Relaxed structures: GaAs/GaAs0.125P0.875 on AlP(110)

Each layer is strained to the substrate's lattice, and an alloy is one quasirandom cell.

Bulk GaAs0.125P0.875, strained in its (110) plane (2 As, 16 Ga and 14 P atoms), relaxed in r2SCAN+rVV10:
32
Lattice="7.7259 0 0 0 10.926 0 0 0 7.7263" pbc="T T T"
Ga 7.719 10.879 0.923
P 1.938 4.109 0.957
P 5.788 4.108 0.959
Ga 3.865 5.472 0.959
Ga 7.724 5.464 0.966
P 1.94 9.549 0.959
P 5.787 9.548 0.959
Ga 3.87 10.917 0.964
P 3.872 1.354 2.89
As 7.719 1.353 2.891
Ga 1.974 2.731 2.853
Ga 5.754 2.769 2.896
P 3.869 6.84 2.889
P 7.719 6.84 2.89
Ga 1.931 8.195 2.898
Ga 5.794 8.204 2.891
Ga 3.863 0.001 4.831
As 1.938 4.107 4.836
P 5.787 4.109 4.836
Ga 3.904 5.509 4.835
Ga 7.684 5.5 4.829
P 1.939 9.549 4.836
P 5.786 9.549 4.836
Ga 0 10.888 4.873
P 3.871 1.355 6.767
P 7.717 1.355 6.768
Ga 1.933 2.694 6.803
Ga 5.792 2.732 6.763
P 3.869 6.839 6.768
P 7.719 6.84 6.768
Ga 1.939 8.186 6.761
Ga 5.787 8.194 6.767

A superlattice of the two layers (36 As, 64 Ga and 28 P atoms), relaxed in r2SCAN:
128
Lattice="7.7258 0 0 0 10.926 0 0 0 31.7732" pbc="T T T"
Ga 3.867 0.051 0.994
Ga 7.721 0.053 1.009
As 1.93 4.086 1.027
As 5.796 4.084 1.008
Ga 3.864 5.512 0.989
Ga 7.724 5.518 0.98
As 1.93 9.553 1.012
As 5.795 9.551 1.029
As 3.862 1.359 3.048
As 0.002 6.815 3.044
As 3.862 6.815 3.047
As 0.002 1.36 3.059
Ga 1.932 2.78 3.072
Ga 5.795 2.777 3.058
Ga 1.932 8.238 3.056
Ga 5.794 8.232 3.064
Ga 0 0.038 5.097
Ga 3.864 0.039 5.092
As 1.932 4.09 5.112
As 5.795 4.089 5.102
Ga 0.001 5.503 5.093
Ga 3.863 5.503 5.095
As 1.932 9.55 5.1
As 5.795 9.549 5.104
As 0 1.354 7.137
As 3.864 1.354 7.138
Ga 1.932 2.767 7.147
Ga 5.795 2.769 7.143
As 0.001 6.818 7.137
As 3.864 6.818 7.137
Ga 1.933 8.232 7.142
Ga 5.795 8.232 7.144
Ga 0 0.035 9.176
Ga 3.864 0.037 9.181
As 1.933 4.088 9.185
As 5.795 4.087 9.185
Ga 0.001 5.501 9.181
Ga 3.864 5.501 9.179
As 1.933 9.548 9.185
As 5.795 9.548 9.185
As 0.001 1.357 11.21
As 3.864 1.356 11.221
Ga 1.932 2.769 11.224
Ga 5.795 2.77 11.229
As 0.001 6.82 11.222
As 3.864 6.819 11.219
Ga 1.933 8.234 11.231
Ga 5.795 8.234 11.229
Ga 0 0.049 13.25
Ga 3.864 0.045 13.264
As 1.931 4.085 13.265
As 5.796 4.084 13.277
Ga 0.001 5.506 13.264
Ga 3.863 5.5 13.256
As 1.931 9.553 13.275
As 5.796 9.552 13.272
As 0.001 1.358 15.291
As 3.862 1.356 15.311
Ga 1.933 2.788 15.323
Ga 5.793 2.786 15.339
As 0.002 6.814 15.311
As 3.862 6.812 15.295
Ga 1.936 8.241 15.328
Ga 5.79 8.235 15.319
P 1.939 4.103 17.27
P 5.787 4.102 17.292
Ga 3.865 5.449 17.308
Ga 7.724 5.434 17.321
P 1.941 9.536 17.287
P 5.785 9.534 17.271
Ga 7.721 10.848 17.251
Ga 3.868 10.889 17.307
P 3.872 1.338 19.218
As 7.716 1.336 19.208
Ga 1.974 2.707 19.156
Ga 5.752 2.748 19.217
P 3.87 6.83 19.22
P 7.718 6.829 19.222
Ga 1.931 8.175 19.218
Ga 5.794 8.187 19.204
As 1.936 4.089 21.143
P 5.787 4.094 21.155
Ga 3.902 5.493 21.159
Ga 7.683 5.485 21.155
P 1.939 9.533 21.154
P 5.786 9.534 21.151
Ga 0 10.871 21.192
Ga 3.862 10.91 21.156
P 3.87 1.34 23.09
P 7.717 1.339 23.089
Ga 1.932 2.678 23.117
Ga 5.791 2.717 23.081
P 3.868 6.824 23.091
P 7.719 6.826 23.091
Ga 1.939 8.171 23.08
Ga 5.786 8.179 23.084
P 1.937 4.093 24.999
P 5.788 4.094 25.002
Ga 7.723 5.45 25.013
Ga 3.864 5.457 25.008
P 1.939 9.536 25.002
P 5.786 9.534 25.002
Ga 3.871 10.902 25.012
Ga 7.718 10.866 24.976
P 3.871 1.341 26.939
Ga 1.973 2.718 26.899
Ga 5.752 2.754 26.939
P 3.868 6.826 26.939
P 7.719 6.825 26.937
Ga 1.93 8.18 26.937
Ga 5.794 8.188 26.932
As 7.717 1.338 26.951
As 1.937 4.097 28.883
P 5.785 4.1 28.872
Ga 3.902 5.497 28.888
Ga 7.683 5.484 28.876
P 1.94 9.534 28.872
P 5.785 9.535 28.874
Ga 0 10.865 28.934
Ga 3.862 10.906 28.877
P 3.872 1.343 30.804
P 7.716 1.343 30.825
Ga 1.932 2.661 30.831
Ga 5.792 2.703 30.774
P 3.87 6.834 30.82
P 7.717 6.837 30.804
Ga 1.936 8.163 30.783
Ga 5.789 8.178 30.797
